Relaxed structures from a DFT study of SiPh(OMe)3 adsorbed on Mo(110), with half a layer of O in threefold hollows (2×1)

They can include metastable forms and reference structures, such as a clean host or a free molecule. Learned potentials proposed many of the starting structures, and made any amorphous part.

A slab (C9H14Mo104O16Si), relaxed in r2SCAN+rVV10 with the first 52 atoms held:
144
Lattice="13.7045 0 0 -5.4097 13.2607 0 0 0 32" pbc="T T F"
Mo 2.164 0.51 5
Mo 9.016 0.51 5
Mo -0.361 1.53 5
Mo 6.492 1.53 5
Mo 3.967 2.55 5
Mo 10.819 2.55 5
Mo 1.443 3.57 5
Mo 8.295 3.57 5
Mo -1.082 4.59 5
Mo 5.77 4.59 5
Mo 3.246 5.61 5
Mo 10.098 5.61 5
Mo 0.721 6.63 5
Mo 7.574 6.63 5
Mo -1.803 7.65 5
Mo 5.049 7.65 5
Mo 2.525 8.671 5
Mo 9.377 8.671 5
Mo 0 9.691 5
Mo 6.852 9.691 5
Mo -2.525 10.711 5
Mo 4.328 10.711 5
Mo 1.803 11.731 5
Mo 8.655 11.731 5
Mo -0.721 12.751 5
Mo 6.131 12.751 5
Mo 0 0 7.223
Mo 6.852 0 7.223
Mo 4.328 1.02 7.223
Mo 11.18 1.02 7.223
Mo 1.803 2.04 7.223
Mo 8.655 2.04 7.223
Mo -0.721 3.06 7.223
Mo 6.131 3.06 7.223
Mo 3.606 4.08 7.223
Mo 10.459 4.08 7.223
Mo 1.082 5.1 7.223
Mo 7.934 5.1 7.223
Mo -1.443 6.12 7.223
Mo 5.41 6.12 7.223
Mo 2.885 7.14 7.223
Mo 9.737 7.14 7.223
Mo 0.361 8.161 7.223
Mo 7.213 8.161 7.223
Mo -2.164 9.181 7.223
Mo 4.688 9.181 7.223
Mo 2.164 10.201 7.223
Mo 9.016 10.201 7.223
Mo -0.361 11.221 7.223
Mo 6.492 11.221 7.223
Mo -2.885 12.241 7.223
Mo 3.967 12.241 7.223
Mo 2.193 0.507 9.423
Mo -0.334 1.529 9.422
Mo 10.842 2.557 9.426
Mo 8.319 3.579 9.43
Mo 5.796 4.598 9.426
Mo 3.258 5.612 9.438
Mo -1.776 7.646 9.437
Mo 9.397 8.674 9.426
Mo 6.873 9.694 9.431
Mo 4.352 10.714 9.431
Mo 1.829 11.736 9.431
Mo -0.695 12.755 9.43
Mo 9.029 0.513 9.482
Mo 6.505 1.534 9.484
Mo 3.983 2.55 9.478
Mo 1.458 3.565 9.483
Mo -1.055 4.588 9.504
Mo 10.126 5.612 9.493
Mo 0.734 6.624 9.456
Mo 7.588 6.632 9.485
Mo 5.058 7.649 9.485
Mo 2.53 8.666 9.485
Mo 0.01 9.689 9.482
Mo -2.514 10.708 9.479
Mo 8.666 11.729 9.482
Mo 6.142 12.752 9.481
Mo 0.133 0.021 11.622
Mo 11.316 1.046 11.625
Mo 8.795 2.074 11.633
Mo 6.271 3.091 11.635
Mo 3.749 4.101 11.608
Mo 9.873 7.173 11.62
Mo 7.342 8.192 11.636
Mo 4.826 9.215 11.637
Mo 2.304 10.25 11.626
Mo -0.226 11.272 11.628
Mo -2.751 12.273 11.632
Mo 6.82 0.016 11.698
Mo 4.295 1.027 11.695
Mo 1.768 2.037 11.676
Mo -0.761 3.063 11.678
Mo 10.428 4.089 11.691
Mo 7.904 5.111 11.697
Mo 1.213 5.154 11.707
Mo 5.379 6.13 11.687
Mo -1.32 6.183 11.721
Mo 2.855 7.165 11.684
Mo 0.326 8.195 11.684
Mo -2.204 9.212 11.668
Mo 8.975 10.208 11.694
Mo 6.453 11.227 11.698
Mo 3.933 12.255 11.699
O 8.478 0.465 12.818
O 5.951 1.487 12.818
O 3.417 2.495 12.806
O 0.876 3.43 12.823
O -1.641 4.48 12.841
O 9.555 5.561 12.824
O 7.032 6.581 12.817
O 4.501 7.59 12.816
O 1.975 8.633 12.804
O -0.559 9.664 12.809
O -3.074 10.662 12.814
O 8.114 11.679 12.813
O 5.593 12.701 12.816
O 1.563 5.776 14.012
O -0.789 6.895 14.037
H 3.573 5.308 14.165
H -2.124 8.445 14.408
H 10.901 6.782 14.54
H 2.452 4.011 14.684
C 2.645 5.082 14.697
C -1.948 7.424 14.748
H 0.586 9.265 14.788
H -0.025 3.334 15.01
Si 0.389 6.325 15.072
H 12.048 3.927 15.366
H 2.738 5.452 15.72
C -0.64 3.845 15.752
H -1.752 7.442 15.823
C 0.982 9.001 15.762
O -0.117 5.144 16.04
C 0.993 7.663 16.178
H 1.455 11.034 16.251
C 1.471 10.004 16.589
H -0.642 3.284 16.685
C 1.491 7.362 17.454
H 1.48 6.337 17.808
C 1.98 9.686 17.843
C 1.986 8.366 18.277
H 2.367 10.469 18.484
H 2.372 8.118 19.258

A slab (C9H14Mo104O16Si), relaxed in r2SCAN+rVV10 with the first 52 atoms held:
144
Lattice="13.7045 0 0 -5.4097 13.2607 0 0 0 32" pbc="T T F"
Mo 2.164 0.51 5
Mo 9.016 0.51 5
Mo -0.361 1.53 5
Mo 6.492 1.53 5
Mo 3.967 2.55 5
Mo 10.819 2.55 5
Mo 1.443 3.57 5
Mo 8.295 3.57 5
Mo -1.082 4.59 5
Mo 5.77 4.59 5
Mo 3.246 5.61 5
Mo 10.098 5.61 5
Mo 0.721 6.63 5
Mo 7.574 6.63 5
Mo -1.803 7.65 5
Mo 5.049 7.65 5
Mo 2.525 8.671 5
Mo 9.377 8.671 5
Mo 0 9.691 5
Mo 6.852 9.691 5
Mo -2.525 10.711 5
Mo 4.328 10.711 5
Mo 1.803 11.731 5
Mo 8.655 11.731 5
Mo -0.721 12.751 5
Mo 6.131 12.751 5
Mo 0 0 7.223
Mo 6.852 0 7.223
Mo 4.328 1.02 7.223
Mo 11.18 1.02 7.223
Mo 1.803 2.04 7.223
Mo 8.655 2.04 7.223
Mo -0.721 3.06 7.223
Mo 6.131 3.06 7.223
Mo 3.606 4.08 7.223
Mo 10.459 4.08 7.223
Mo 1.082 5.1 7.223
Mo 7.934 5.1 7.223
Mo -1.443 6.12 7.223
Mo 5.41 6.12 7.223
Mo 2.885 7.14 7.223
Mo 9.737 7.14 7.223
Mo 0.361 8.161 7.223
Mo 7.213 8.161 7.223
Mo -2.164 9.181 7.223
Mo 4.688 9.181 7.223
Mo 2.164 10.201 7.223
Mo 9.016 10.201 7.223
Mo -0.361 11.221 7.223
Mo 6.492 11.221 7.223
Mo -2.885 12.241 7.223
Mo 3.967 12.241 7.223
Mo 2.194 0.515 9.431
Mo -0.328 1.524 9.418
Mo 10.845 2.543 9.417
Mo 8.316 3.576 9.426
Mo 5.793 4.6 9.431
Mo 3.269 5.618 9.431
Mo 0.73 6.631 9.44
Mo 9.403 8.671 9.432
Mo 6.87 9.696 9.424
Mo 4.347 10.714 9.431
Mo 1.826 11.735 9.432
Mo -0.695 12.756 9.434
Mo 9.026 0.511 9.484
Mo 6.505 1.534 9.485
Mo 3.981 2.556 9.486
Mo 1.458 3.572 9.479
Mo -1.068 4.588 9.48
Mo 10.121 5.606 9.49
Mo 7.599 6.63 9.49
Mo -1.792 7.642 9.459
Mo 5.061 7.652 9.487
Mo 2.533 8.67 9.485
Mo 0.007 9.687 9.487
Mo -2.512 10.71 9.484
Mo 8.668 11.729 9.48
Mo 6.142 12.748 9.481
Mo 0.139 0.032 11.63
Mo 11.319 1.03 11.613
Mo 8.791 2.065 11.628
Mo 6.269 3.095 11.635
Mo 3.744 4.115 11.637
Mo 1.21 5.132 11.617
Mo 7.34 8.205 11.611
Mo 4.814 9.212 11.639
Mo 2.301 10.232 11.637
Mo -0.216 11.264 11.636
Mo -2.748 12.293 11.634
Mo 6.817 0.012 11.701
Mo 4.298 1.038 11.702
Mo 1.777 2.05 11.694
Mo -0.745 3.042 11.657
Mo 10.427 4.06 11.657
Mo 7.901 5.108 11.685
Mo 5.379 6.131 11.7
Mo -1.323 6.194 11.729
Mo 2.85 7.147 11.696
Mo 9.837 7.257 11.705
Mo 0.326 8.184 11.686
Mo -2.195 9.225 11.69
Mo 8.98 10.243 11.665
Mo 6.452 11.229 11.695
Mo 3.928 12.246 11.699
O 8.477 0.453 12.822
O 5.957 1.488 12.825
O 3.431 2.509 12.821
O 0.894 3.519 12.805
O -1.63 4.424 12.784
O 9.578 5.506 12.762
O 7.037 6.588 12.819
O 4.509 7.603 12.822
O 1.974 8.61 12.823
O -0.547 9.644 12.825
O -3.075 10.684 12.816
O 8.106 11.686 12.817
O 5.586 12.698 12.817
O -1.407 6.657 14.142
O 9.997 7.835 14.084
H 8.011 8.345 14.426
H 9.18 9.707 14.44
H 0.014 5.184 14.511
H 0.605 6.873 14.564
C 9.006 8.671 14.732
C -0.213 6.201 14.829
Si -2.785 6.841 15.06
H 10.453 1.894 15.242
H 7.979 1.968 15.271
C 9.941 2.846 15.328
H 11.754 3.972 15.311
C 8.55 2.885 15.357
C 10.675 4.028 15.387
H 6.815 4.148 15.515
C 7.898 4.109 15.483
C 8.633 5.286 15.531
C 10.034 5.27 15.456
H -1.017 8.965 15.487
H 8.095 6.226 15.561
H 9.098 8.584 15.816
H -0.367 6.229 15.91
H -2.432 9.736 16.23
C -1.708 8.923 16.334
O -2.389 7.663 16.402
H -1.156 9.053 17.263

A slab (C9H14Mo104O16Si), relaxed in r2SCAN+rVV10 with the first 52 atoms held:
144
Lattice="13.7045 0 0 -5.4097 13.2607 0 0 0 32" pbc="T T F"
Mo 2.164 0.51 5
Mo 9.016 0.51 5
Mo -0.361 1.53 5
Mo 6.492 1.53 5
Mo 3.967 2.55 5
Mo 10.819 2.55 5
Mo 1.443 3.57 5
Mo 8.295 3.57 5
Mo -1.082 4.59 5
Mo 5.77 4.59 5
Mo 3.246 5.61 5
Mo 10.098 5.61 5
Mo 0.721 6.63 5
Mo 7.574 6.63 5
Mo -1.803 7.65 5
Mo 5.049 7.65 5
Mo 2.525 8.671 5
Mo 9.377 8.671 5
Mo 0 9.691 5
Mo 6.852 9.691 5
Mo -2.525 10.711 5
Mo 4.328 10.711 5
Mo 1.803 11.731 5
Mo 8.655 11.731 5
Mo -0.721 12.751 5
Mo 6.131 12.751 5
Mo 0 0 7.223
Mo 6.852 0 7.223
Mo 4.328 1.02 7.223
Mo 11.18 1.02 7.223
Mo 1.803 2.04 7.223
Mo 8.655 2.04 7.223
Mo -0.721 3.06 7.223
Mo 6.131 3.06 7.223
Mo 3.606 4.08 7.223
Mo 10.459 4.08 7.223
Mo 1.082 5.1 7.223
Mo 7.934 5.1 7.223
Mo -1.443 6.12 7.223
Mo 5.41 6.12 7.223
Mo 2.885 7.14 7.223
Mo 9.737 7.14 7.223
Mo 0.361 8.161 7.223
Mo 7.213 8.161 7.223
Mo -2.164 9.181 7.223
Mo 4.688 9.181 7.223
Mo 2.164 10.201 7.223
Mo 9.016 10.201 7.223
Mo -0.361 11.221 7.223
Mo 6.492 11.221 7.223
Mo -2.885 12.241 7.223
Mo 3.967 12.241 7.223
Mo 2.19 0.518 9.432
Mo -0.331 1.535 9.424
Mo 10.834 2.551 9.434
Mo 8.311 3.567 9.449
Mo 5.795 4.588 9.432
Mo 3.265 5.614 9.427
Mo 0.742 6.634 9.431
Mo -1.779 7.653 9.432
Mo 9.403 8.676 9.429
Mo 6.877 9.696 9.428
Mo 4.355 10.709 9.426
Mo 1.828 11.733 9.427
Mo -0.697 12.759 9.431
Mo 9.03 0.506 9.488
Mo 6.519 1.531 9.508
Mo 3.993 2.552 9.494
Mo 1.458 3.571 9.485
Mo -1.073 4.589 9.484
Mo 10.104 5.608 9.481
Mo 7.582 6.63 9.477
Mo 5.058 7.649 9.479
Mo 2.534 8.67 9.483
Mo 0.011 9.691 9.483
Mo -2.511 10.713 9.484
Mo 8.671 11.732 9.485
Mo 6.147 12.749 9.476
Mo 0.141 0.028 11.637
Mo 11.333 1.03 11.599
Mo 3.74 4.11 11.624
Mo 1.211 5.13 11.636
Mo -1.306 6.152 11.636
Mo 9.872 7.197 11.625
Mo 7.346 8.211 11.623
Mo 4.82 9.212 11.633
Mo 2.295 10.223 11.628
Mo -0.223 11.248 11.631
Mo -2.744 12.275 11.637
Mo 6.814 0.006 11.694
Mo 4.298 1.029 11.699
Mo 1.775 2.05 11.699
Mo 8.792 2.083 11.696
Mo -0.748 3.065 11.683
Mo 6.262 3.105 11.694
Mo 10.434 4.086 11.678
Mo 7.888 5.125 11.679
Mo 5.364 6.148 11.667
Mo 2.842 7.147 11.695
Mo 0.32 8.166 11.701
Mo -2.197 9.197 11.699
Mo 8.984 10.217 11.697
Mo 6.459 11.223 11.694
Mo 3.929 12.242 11.686
O 8.452 0.392 12.837
O 3.427 2.504 12.828
O 0.899 3.518 12.819
O -1.631 4.521 12.814
O 9.55 5.567 12.765
O 7.011 6.605 12.796
O 4.499 7.6 12.815
O 1.981 8.617 12.816
O -0.54 9.639 12.822
O -3.064 10.663 12.822
O 8.115 11.685 12.82
O 5.582 12.688 12.808
O 5.935 1.442 12.851
O 9.342 2.787 14.002
O 7.001 3.937 14.063
H 11.303 2.161 14.246
H 5.5 5.332 14.418
H 10.054 0.911 14.538
H 5.02 3.611 14.582
C 10.322 1.955 14.684
C 5.802 4.346 14.777
Si 8.351 3.686 15.013
H 6.75 1.434 15.2
H 11.171 4.435 15.5
C 9.17 5.262 15.498
H 7.365 6.454 15.463
C 8.446 6.461 15.534
C 10.569 5.334 15.558
C -2.483 6.558 15.607
H -1.4 6.591 15.622
C 9.096 7.687 15.578
C 10.486 7.739 15.596
H 8.517 8.604 15.576
H -2.713 8.698 15.597
H 10.345 2.192 15.749
H 5.995 4.393 15.851
H 8.017 0.715 16.22
C 7.278 1.516 16.155
O 7.936 2.785 16.292
H 6.57 1.417 16.976

A slab (C9H14Mo104O16Si), relaxed in r2SCAN+rVV10 with the first 52 atoms held:
144
Lattice="13.7045 0 0 -5.4097 13.2607 0 0 0 32" pbc="T T F"
Mo 2.164 0.51 5
Mo 9.016 0.51 5
Mo -0.361 1.53 5
Mo 6.492 1.53 5
Mo 3.967 2.55 5
Mo 10.819 2.55 5
Mo 1.443 3.57 5
Mo 8.295 3.57 5
Mo -1.082 4.59 5
Mo 5.77 4.59 5
Mo 3.246 5.61 5
Mo 10.098 5.61 5
Mo 0.721 6.63 5
Mo 7.574 6.63 5
Mo -1.803 7.65 5
Mo 5.049 7.65 5
Mo 2.525 8.671 5
Mo 9.377 8.671 5
Mo 0 9.691 5
Mo 6.852 9.691 5
Mo -2.525 10.711 5
Mo 4.328 10.711 5
Mo 1.803 11.731 5
Mo 8.655 11.731 5
Mo -0.721 12.751 5
Mo 6.131 12.751 5
Mo 0 0 7.223
Mo 6.852 0 7.223
Mo 4.328 1.02 7.223
Mo 11.18 1.02 7.223
Mo 1.803 2.04 7.223
Mo 8.655 2.04 7.223
Mo -0.721 3.06 7.223
Mo 6.131 3.06 7.223
Mo 3.606 4.08 7.223
Mo 10.459 4.08 7.223
Mo 1.082 5.1 7.223
Mo 7.934 5.1 7.223
Mo -1.443 6.12 7.223
Mo 5.41 6.12 7.223
Mo 2.885 7.14 7.223
Mo 9.737 7.14 7.223
Mo 0.361 8.161 7.223
Mo 7.213 8.161 7.223
Mo -2.164 9.181 7.223
Mo 4.688 9.181 7.223
Mo 2.164 10.201 7.223
Mo 9.016 10.201 7.223
Mo -0.361 11.221 7.223
Mo 6.492 11.221 7.223
Mo -2.885 12.241 7.223
Mo 3.967 12.241 7.223
Mo 2.194 0.513 9.423
Mo -0.342 1.535 9.437
Mo 10.844 2.56 9.447
Mo 8.319 3.576 9.431
Mo 5.791 4.594 9.429
Mo 3.266 5.612 9.432
Mo 0.744 6.632 9.43
Mo -1.78 7.657 9.423
Mo 9.399 8.679 9.425
Mo 6.875 9.694 9.431
Mo 4.35 10.716 9.433
Mo 1.828 11.736 9.435
Mo -0.694 12.755 9.433
Mo 9.037 0.512 9.494
Mo 6.509 1.531 9.488
Mo 3.982 2.549 9.483
Mo 1.446 3.568 9.487
Mo -1.077 4.59 9.483
Mo 10.106 5.61 9.478
Mo 7.582 6.63 9.48
Mo 5.057 7.65 9.485
Mo 2.535 8.668 9.485
Mo 0.013 9.689 9.485
Mo -2.51 10.709 9.483
Mo 8.67 11.73 9.478
Mo 6.143 12.752 9.49
Mo 0.159 0.001 11.605
Mo 11.31 1.035 11.649
Mo 8.777 2.054 11.632
Mo 6.257 3.085 11.63
Mo 3.738 4.106 11.633
Mo 1.211 5.126 11.636
Mo -1.31 6.169 11.611
Mo 9.868 7.186 11.614
Mo 7.345 8.186 11.633
Mo 4.819 9.202 11.634
Mo 2.301 10.226 11.637
Mo -0.222 11.249 11.638
Mo -2.745 12.263 11.634
Mo 6.817 0 11.704
Mo 4.3 1.022 11.698
Mo 1.783 2.038 11.679
Mo -0.75 3.017 11.727
Mo 10.4 4.069 11.728
Mo 7.891 5.115 11.679
Mo 5.367 6.123 11.697
Mo 2.843 7.142 11.701
Mo 0.326 8.169 11.697
Mo -2.197 9.192 11.693
Mo 8.984 10.199 11.695
Mo 6.454 11.219 11.699
Mo 3.929 12.238 11.707
O 8.474 0.451 12.829
O 5.955 1.478 12.824
O 3.426 2.488 12.817
O 0.92 3.5 12.81
O -1.62 4.551 12.761
O 9.539 5.605 12.798
O 7.023 6.572 12.817
O 4.503 7.593 12.819
O 1.983 8.612 12.824
O -0.54 9.636 12.822
O -3.065 10.657 12.82
O 8.11 11.665 12.815
O 5.59 12.677 12.832
O 12.302 2.117 14.127
O 9.975 3.238 14.241
H 0.498 1.32 14.325
H 12.852 0.165 14.567
H 8.023 2.686 14.633
H 8.335 4.45 14.597
C 13.207 1.179 14.753
C 8.72 3.478 14.909
Si 11.377 3.105 15.102
H 0.283 8.178 15.243
H 10.377 5.886 15.326
C -1.607 7.153 15.335
C -0.215 7.219 15.329
H -2.19 8.065 15.27
C -1.505 4.73 15.429
C -2.245 5.919 15.391
C 0.533 6.049 15.419
H 1.616 6.097 15.419
H 0.497 3.915 15.471
C -0.108 4.816 15.471
H -0.449 1.351 15.83
H 8.855 3.466 15.992
O 11.039 2.285 16.462
C 11.411 2.605 17.796
H 11.794 3.626 17.874
H 12.181 1.91 18.137
H 10.535 2.499 18.436

The free adsorbate (C9H14O3Si), relaxed in r2SCAN+rVV10:
27
C9H14O3Si
Si -0.323 -0.601 -0.725
C 0.528 0.513 1.766
C 1.033 1.526 2.573
C 1.345 2.763 2.023
C 1.151 2.988 0.665
C 0.648 1.973 -0.139
C 0.327 0.719 0.396
H 0.281 -0.449 2.2
H 1.183 1.35 3.632
H 1.738 3.553 2.652
H 1.392 3.953 0.234
H 0.499 2.159 -1.199
C -2.732 0.479 -1.074
O -1.561 -0.079 -1.649
H -2.508 1.413 -0.549
H -3.434 0.689 -1.88
H -3.202 -0.214 -0.369
C 2.044 -1.567 -1.462
O 0.764 -1.083 -1.84
H 2.625 -0.793 -0.952
H 2.571 -1.866 -2.367
H 1.963 -2.435 -0.799
C -1.288 -3.047 -0.254
O -0.761 -1.831 0.261
H -1.463 -3.721 0.584
H -2.233 -2.877 -0.777
H -0.588 -3.518 -0.95

A slab (C9H14Mo104O16Si), relaxed in rev-vdW-DF2 with the first 52 atoms held:
144
Lattice="13.7223 0 0 -5.4167 13.278 0 0 0 32.0416" pbc="T T F"
Mo 2.167 0.511 5.007
Mo 9.028 0.511 5.007
Mo -0.361 1.532 5.007
Mo 6.5 1.532 5.007
Mo 3.972 2.553 5.007
Mo 10.833 2.553 5.007
Mo 1.445 3.575 5.007
Mo 8.306 3.575 5.007
Mo -1.083 4.596 5.007
Mo 5.778 4.596 5.007
Mo 3.25 5.617 5.007
Mo 10.111 5.617 5.007
Mo 0.722 6.639 5.007
Mo 7.584 6.639 5.007
Mo -1.805 7.66 5.007
Mo 5.056 7.66 5.007
Mo 2.528 8.682 5.007
Mo 9.389 8.682 5.007
Mo 0 9.704 5.007
Mo 6.861 9.704 5.007
Mo -2.528 10.725 5.007
Mo 4.334 10.725 5.007
Mo 1.805 11.746 5.007
Mo 8.666 11.746 5.007
Mo -0.722 12.768 5.007
Mo 6.139 12.768 5.007
Mo 0 0 7.232
Mo 6.861 0 7.232
Mo 4.334 1.021 7.232
Mo 11.195 1.021 7.232
Mo 1.805 2.043 7.232
Mo 8.666 2.043 7.232
Mo -0.722 3.064 7.232
Mo 6.139 3.064 7.232
Mo 3.611 4.085 7.232
Mo 10.473 4.085 7.232
Mo 1.083 5.107 7.232
Mo 7.944 5.107 7.232
Mo -1.445 6.128 7.232
Mo 5.417 6.128 7.232
Mo 2.889 7.149 7.232
Mo 9.75 7.149 7.232
Mo 0.361 8.172 7.232
Mo 7.222 8.172 7.232
Mo -2.167 9.193 7.232
Mo 4.694 9.193 7.232
Mo 2.167 10.214 7.232
Mo 9.028 10.214 7.232
Mo -0.362 11.236 7.232
Mo 6.5 11.236 7.232
Mo -2.889 12.257 7.232
Mo 3.972 12.257 7.232
Mo 2.2 0.507 9.434
Mo -0.331 1.53 9.432
Mo 10.859 2.56 9.437
Mo 8.331 3.584 9.44
Mo 5.806 4.604 9.438
Mo 9.413 8.685 9.438
Mo 6.885 9.707 9.443
Mo 4.361 10.729 9.442
Mo 1.834 11.752 9.441
Mo -0.693 12.771 9.442
Mo 9.042 0.515 9.494
Mo 6.515 1.538 9.496
Mo 3.989 2.553 9.49
Mo 1.461 3.572 9.498
Mo -1.055 4.595 9.516
Mo 3.262 5.619 9.451
Mo 10.14 5.619 9.505
Mo 0.736 6.632 9.47
Mo 7.599 6.642 9.498
Mo -1.775 7.655 9.45
Mo 5.066 7.66 9.497
Mo 2.535 8.679 9.496
Mo 0.011 9.702 9.495
Mo -2.515 10.723 9.492
Mo 8.679 11.745 9.495
Mo 6.152 12.769 9.493
Mo 0.144 0.016 11.637
Mo 11.341 1.042 11.639
Mo 8.816 2.075 11.647
Mo 3.761 4.104 11.623
Mo 9.895 7.18 11.634
Mo 2.318 10.264 11.64
Mo -0.217 11.284 11.646
Mo -2.743 12.285 11.648
Mo 6.84 0.019 11.708
Mo 4.313 1.031 11.705
Mo 1.783 2.041 11.685
Mo -0.749 3.065 11.684
Mo 6.287 3.093 11.65
Mo 10.451 4.096 11.698
Mo 7.924 5.119 11.708
Mo 1.217 5.163 11.736
Mo 5.395 6.14 11.698
Mo -1.309 6.191 11.746
Mo 2.87 7.181 11.691
Mo 0.341 8.213 11.693
Mo 7.362 8.2 11.652
Mo -2.192 9.224 11.682
Mo 4.843 9.226 11.652
Mo 9.001 10.223 11.705
Mo 6.475 11.244 11.708
Mo 3.95 12.274 11.708
O 8.491 0.462 12.842
O 5.96 1.484 12.843
O 3.423 2.493 12.831
O 0.879 3.424 12.845
O 9.568 5.561 12.846
O 7.042 6.585 12.842
O 4.509 7.598 12.84
O 1.985 8.644 12.828
O -0.552 9.67 12.837
O -3.075 10.669 12.84
O 8.126 11.687 12.839
O 5.602 12.712 12.841
O -1.643 4.468 12.859
O 1.522 5.767 14.068
O -0.86 6.865 14.096
H 3.56 5.377 14.212
H -2.201 8.43 14.437
H 10.836 6.76 14.606
H 2.487 4.026 14.738
C 2.638 5.112 14.751
C -2.022 7.409 14.801
H 0.707 9.203 14.852
H -0.031 3.23 15.072
Si 0.319 6.271 15.137
H 12.027 3.823 15.333
C -0.694 3.75 15.778
H 2.719 5.486 15.783
H -1.824 7.452 15.883
C 1.008 8.925 15.863
O -0.189 5.058 16.085
C 0.908 7.589 16.291
H 1.558 10.944 16.378
H -0.746 3.193 16.722
C 1.486 9.911 16.725
C 1.287 7.272 17.608
H 1.193 6.244 17.965
C 1.872 9.579 18.024
C 1.768 8.259 18.466
H 2.249 10.351 18.696
H 2.06 7.999 19.485

A slab (C9H14Mo104O16Si), relaxed in vdW-DF2 with the first 52 atoms held:
144
Lattice="14.0718 0 0 -5.5546 13.6161 0 0 0 32.8576" pbc="T T F"
Mo 2.222 0.524 5.134
Mo 9.258 0.524 5.134
Mo -0.371 1.571 5.134
Mo 6.666 1.571 5.134
Mo 4.073 2.618 5.134
Mo 11.109 2.618 5.134
Mo 1.482 3.666 5.134
Mo 8.517 3.666 5.134
Mo -1.111 4.713 5.134
Mo 5.925 4.713 5.134
Mo 3.333 5.76 5.134
Mo 10.369 5.76 5.134
Mo 0.74 6.808 5.134
Mo 7.777 6.808 5.134
Mo -1.851 7.855 5.134
Mo 5.184 7.855 5.134
Mo 2.593 8.903 5.134
Mo 9.628 8.903 5.134
Mo 0 9.951 5.134
Mo 7.036 9.951 5.134
Mo -2.593 10.998 5.134
Mo 4.444 10.998 5.134
Mo 1.851 12.045 5.134
Mo 8.887 12.045 5.134
Mo -0.74 13.093 5.134
Mo 6.295 13.093 5.134
Mo 0 0 7.417
Mo 7.036 0 7.417
Mo 4.444 1.047 7.417
Mo 11.48 1.047 7.417
Mo 1.851 2.095 7.417
Mo 8.887 2.095 7.417
Mo -0.74 3.142 7.417
Mo 6.295 3.142 7.417
Mo 3.703 4.189 7.417
Mo 10.739 4.189 7.417
Mo 1.111 5.237 7.417
Mo 8.147 5.237 7.417
Mo -1.482 6.284 7.417
Mo 5.555 6.284 7.417
Mo 2.962 7.331 7.417
Mo 9.998 7.331 7.417
Mo 0.371 8.38 7.417
Mo 7.406 8.38 7.417
Mo -2.222 9.427 7.417
Mo 4.814 9.427 7.417
Mo 2.222 10.474 7.417
Mo 9.258 10.474 7.417
Mo -0.371 11.522 7.417
Mo 6.666 11.522 7.417
Mo -2.962 12.569 7.417
Mo 4.073 12.569 7.417
Mo 2.255 0.52 9.675
Mo 9.269 0.526 9.737
Mo -0.341 1.569 9.673
Mo 6.677 1.573 9.741
Mo 4.086 2.615 9.733
Mo 11.134 2.624 9.678
Mo 1.493 3.663 9.745
Mo 8.542 3.675 9.682
Mo 5.954 4.721 9.678
Mo 3.346 5.76 9.691
Mo 10.392 5.759 9.746
Mo 0.757 6.799 9.708
Mo 7.789 6.808 9.741
Mo -1.821 7.849 9.69
Mo 5.193 7.853 9.74
Mo 2.597 8.897 9.738
Mo 9.652 8.907 9.678
Mo 0.008 9.945 9.739
Mo 7.06 9.953 9.684
Mo -2.582 10.992 9.736
Mo 4.471 11.001 9.684
Mo 8.897 12.042 9.738
Mo 1.88 12.05 9.683
Mo -0.711 13.095 9.684
Mo 6.305 13.091 9.737
Mo -1.088 4.711 9.76
Mo 0.155 0.029 11.934
Mo 11.634 1.083 11.937
Mo 9.046 2.141 11.946
Mo 6.45 3.187 11.949
Mo 3.864 4.223 11.918
Mo 10.149 7.378 11.928
Mo 2.383 10.538 11.94
Mo -0.216 11.582 11.948
Mo -2.808 12.612 11.947
Mo 6.988 0.012 12.015
Mo 4.396 1.051 12.012
Mo 1.804 2.085 11.991
Mo -0.792 3.132 11.988
Mo 10.69 4.191 12.002
Mo 8.101 5.243 12.013
Mo 1.252 5.314 12.036
Mo 5.508 6.288 12.003
Mo -1.331 6.359 12.029
Mo 2.918 7.356 11.994
Mo 0.326 8.415 11.995
Mo 7.556 8.421 11.951
Mo -2.272 9.449 11.988
Mo 4.972 9.474 11.951
Mo 9.205 10.476 12.009
Mo 6.614 11.523 12.014
Mo 4.025 12.579 12.014
O 8.698 0.483 13.139
O 6.105 1.534 13.141
O 3.503 2.573 13.129
O 0.898 3.528 13.139
O -1.691 4.596 13.146
O 9.808 5.719 13.14
O 7.213 6.762 13.14
O 4.613 7.799 13.136
O 2.025 8.873 13.126
O -0.573 9.923 13.135
O -3.16 10.95 13.135
O 8.324 11.995 13.135
O 5.736 13.046 13.138
O 1.475 5.911 14.583
O -0.916 7.021 14.61
H 3.547 5.79 14.862
H -2.235 8.619 14.922
H 2.668 4.229 14.992
H 11.099 6.981 15.021
C 2.656 5.289 15.237
C -2.111 7.596 15.276
H 0.9 9.308 15.303
H -0.044 3.389 15.537
Si 0.268 6.425 15.649
H 12.361 3.992 15.672
C -0.76 3.885 16.194
H 2.604 5.42 16.318
C 1.096 9.06 16.338
H -1.974 7.609 16.358
O -0.26 5.196 16.596
C 0.869 7.749 16.811
H 1.745 11.056 16.813
H -0.894 3.308 17.107
C 1.577 10.056 17.194
C 1.132 7.471 18.17
C 1.84 9.761 18.536
H 0.952 6.477 18.559
C 1.616 8.468 19.023
H 2.215 10.531 19.198
H 1.815 8.238 20.063
